Relaxed structures from a DFT study of SiCl4 adsorbed on zinc-blende ZnS(110), with one H2S for each top Zn, a third of them split into SH and H

They can include metastable forms and reference structures, such as a clean host or a free molecule. Learned potentials proposed many of the starting structures, and made any amorphous part.

A slab (Cl4H12S36SiZn30), relaxed in r2SCAN+rVV10 with the first 24 atoms held:
83
Lattice="11.3905 0 0 0 10.7391 0 0 0 31" pbc="T T F"
S 1.895 3.932 5.009
S 5.694 3.935 5.002
S 9.492 3.94 5
S 1.895 9.301 5.009
S 5.688 9.309 5
S 9.487 9.304 5.002
Zn 0.001 4.998 5.58
Zn 3.793 4.993 5.576
Zn 7.592 4.996 5.572
Zn 3.789 10.368 5.58
Zn 7.589 10.366 5.572
Zn 11.387 10.363 5.576
Zn 5.689 2.686 6.943
Zn 9.492 2.686 6.937
Zn 5.689 8.055 6.937
Zn 9.491 8.056 6.943
Zn 1.89 2.691 6.958
Zn 1.901 8.06 6.958
S 3.791 1.343 7.074
S 7.591 1.341 7.067
S 11.386 1.336 7.069
S -0.001 6.712 7.073
S 3.794 6.706 7.069
S 7.59 6.71 7.067
S 1.892 4.003 8.921
S 5.707 4.012 8.904
S 9.492 3.993 8.922
S 1.88 9.386 8.908
S 5.691 9.368 8.908
S 9.484 9.363 8.929
Zn 3.791 5.345 8.976
Zn 7.616 5.364 8.975
Zn 11.381 5.354 8.983
Zn 3.799 10.718 8.977
Zn 7.592 10.723 8.978
Zn 11.358 10.738 8.984
Zn 5.686 2.616 10.744
Zn 1.896 7.967 10.73
S 7.6 6.719 10.85
S 3.779 1.336 10.85
S 7.6 1.323 10.874
S 11.378 1.362 10.852
Zn 1.893 2.737 10.879
Zn 9.468 2.735 10.888
S 3.803 6.689 10.854
S 11.373 6.679 10.885
Zn 5.69 8.083 10.851
Zn 9.509 8.095 10.89
S 5.599 4.136 12.586
S 1.961 9.496 12.556
Zn 11.338 5.184 12.684
Zn 7.668 5.333 12.687
Zn 7.657 10.572 12.665
Zn 11.299 10.716 12.689
Zn 4.013 0.066 12.781
S 1.851 3.932 12.829
Zn 3.545 5.468 12.84
S 5.75 9.314 12.782
S 9.425 3.915 12.87
S 9.55 9.286 12.866
H 2.052 8.657 13.614
H 5.531 3.309 13.651
H 0.695 2.442 14.007
H 6.909 7.816 13.981
H 4.262 7.807 14.081
H 8.124 2.31 14.197
H 10.812 7.656 14.198
S 7.663 1.147 14.738
S 0.205 1.337 14.669
S 3.925 1.27 14.712
H 6.333 1.478 14.681
S 7.388 6.72 14.662
S 3.624 6.786 14.696
H 1.222 6.88 14.711
S 11.293 6.51 14.756
H 1.493 0.961 14.934
H 6.109 6.341 14.948
H 4.35 0.246 15.476
Cl 2.293 4.091 16.492
Cl 5.638 4.022 16.617
Si 3.912 3.915 17.685
Cl 3.853 2.127 18.63
Cl 3.909 5.412 19.041

A slab (Cl4H12S36SiZn30), relaxed in r2SCAN+rVV10 with the first 24 atoms held:
83
Lattice="11.3905 0 0 0 10.7391 0 0 0 31" pbc="T T F"
S 1.895 3.932 5.009
S 5.694 3.935 5.002
S 9.492 3.94 5
S 1.895 9.301 5.009
S 5.688 9.309 5
S 9.487 9.304 5.002
Zn 0.001 4.998 5.58
Zn 3.793 4.993 5.576
Zn 7.592 4.996 5.572
Zn 3.789 10.368 5.58
Zn 7.589 10.366 5.572
Zn 11.387 10.363 5.576
Zn 5.689 2.686 6.943
Zn 9.492 2.686 6.937
Zn 5.689 8.055 6.937
Zn 9.491 8.056 6.943
Zn 1.89 2.691 6.958
Zn 1.901 8.06 6.958
S 3.791 1.343 7.074
S 7.591 1.341 7.067
S 11.386 1.336 7.069
S -0.001 6.712 7.073
S 3.794 6.706 7.069
S 7.59 6.71 7.067
S 1.894 4.001 8.924
S 5.707 4.013 8.904
S 9.492 3.994 8.92
S 1.884 9.386 8.909
S 5.692 9.366 8.912
S 9.486 9.363 8.926
Zn 3.791 5.346 8.977
Zn 7.616 5.365 8.976
Zn 11.384 5.353 8.982
Zn 3.802 10.719 8.979
Zn 7.592 10.72 8.975
Zn 11.362 10.735 8.981
Zn 5.691 2.618 10.744
Zn 1.901 7.973 10.736
S 7.6 6.722 10.85
S 3.784 1.336 10.853
S 7.602 1.319 10.871
S 11.383 1.358 10.85
Zn 1.898 2.736 10.884
Zn 9.472 2.729 10.88
S 3.804 6.689 10.858
S 11.378 6.682 10.882
Zn 5.688 8.086 10.861
Zn 9.512 8.093 10.884
S 5.618 4.139 12.584
S 1.967 9.501 12.568
Zn 11.346 5.185 12.678
Zn 7.688 5.334 12.686
Zn 7.651 10.56 12.657
Zn 11.296 10.714 12.687
Zn 4.015 0.086 12.801
S 1.855 3.928 12.835
Zn 3.557 5.457 12.834
S 5.738 9.313 12.797
S 9.437 3.91 12.858
S 9.548 9.281 12.861
H 5.547 3.31 13.648
H 2.052 8.658 13.622
H 0.684 2.449 14.005
H 6.88 7.813 13.98
H 8.141 2.297 14.185
H 10.839 7.67 14.184
H 4.26 7.757 14.164
S 7.667 1.137 14.723
S 0.191 1.344 14.666
S 3.927 1.347 14.699
H 6.342 1.484 14.661
S 11.311 6.521 14.741
S 3.621 6.711 14.731
S 7.428 6.741 14.651
H 1.247 6.87 14.691
H 1.477 0.968 14.93
H 6.183 6.303 14.981
H 4.352 0.351 15.5
Cl 9.181 4.072 16.633
Cl 5.879 3.941 16.677
Si 7.556 3.844 17.814
Cl 7.633 2.05 18.741
Cl 7.513 5.324 19.188

A slab (Cl4H12S36SiZn30), relaxed in r2SCAN+rVV10 with the first 24 atoms held:
83
Lattice="11.3905 0 0 0 10.7391 0 0 0 31" pbc="T T F"
S 1.895 3.932 5.009
S 5.694 3.935 5.002
S 9.492 3.94 5
S 1.895 9.301 5.009
S 5.688 9.309 5
S 9.487 9.304 5.002
Zn 0.001 4.998 5.58
Zn 3.793 4.993 5.576
Zn 7.592 4.996 5.572
Zn 3.789 10.368 5.58
Zn 7.589 10.366 5.572
Zn 11.387 10.363 5.576
Zn 5.689 2.686 6.943
Zn 9.492 2.686 6.937
Zn 5.689 8.055 6.937
Zn 9.491 8.056 6.943
Zn 1.89 2.691 6.958
Zn 1.901 8.06 6.958
S 3.791 1.343 7.074
S 7.591 1.341 7.067
S 11.386 1.336 7.069
S -0.001 6.712 7.073
S 3.794 6.706 7.069
S 7.59 6.71 7.067
S 1.894 4.003 8.92
S 5.709 4.014 8.9
S 9.492 3.995 8.924
S 1.881 9.385 8.91
S 5.693 9.364 8.915
S 9.485 9.36 8.928
Zn 3.792 5.347 8.976
Zn 7.616 5.369 8.979
Zn 11.383 5.356 8.985
Zn 3.802 10.713 8.975
Zn 7.593 10.719 8.976
Zn 11.358 10.733 8.98
Zn 5.691 2.604 10.73
Zn 1.899 7.982 10.743
S 3.781 1.328 10.847
S 11.377 1.352 10.849
S 3.804 6.699 10.85
S 7.603 1.31 10.876
Zn 1.893 2.724 10.869
Zn 9.469 2.726 10.883
S 7.598 6.729 10.854
S 11.377 6.689 10.884
Zn 5.688 8.098 10.875
Zn 9.511 8.1 10.894
S 5.618 4.129 12.557
S 1.978 9.509 12.582
Zn 11.344 5.189 12.674
Zn 7.679 5.33 12.678
Zn 7.655 10.562 12.675
Zn 11.303 10.715 12.694
Zn 4.031 0.105 12.814
S 1.846 3.923 12.813
Zn 3.561 5.431 12.794
S 5.74 9.316 12.822
S 9.434 3.913 12.86
S 9.554 9.283 12.876
H 5.509 3.299 13.62
H 2.04 8.668 13.637
H 0.681 2.468 13.977
H 6.884 7.786 14.02
H 8.197 2.3 14.176
H 4.237 7.72 14.171
H 10.884 7.663 14.223
H 6.374 1.542 14.643
S 7.688 1.163 14.733
S 0.209 1.364 14.658
S 3.955 1.452 14.653
S 3.639 6.638 14.716
S 7.393 6.688 14.674
H 1.272 6.817 14.72
S 11.327 6.493 14.757
H 1.502 1.011 14.913
H 6.123 6.274 14.96
H 4.4 0.496 15.489
Cl 1.93 9.392 16.664
Cl 5.233 9.107 16.939
Si 3.461 8.904 17.905
Cl 3.239 7.009 18.551
Cl 3.433 10.172 19.48
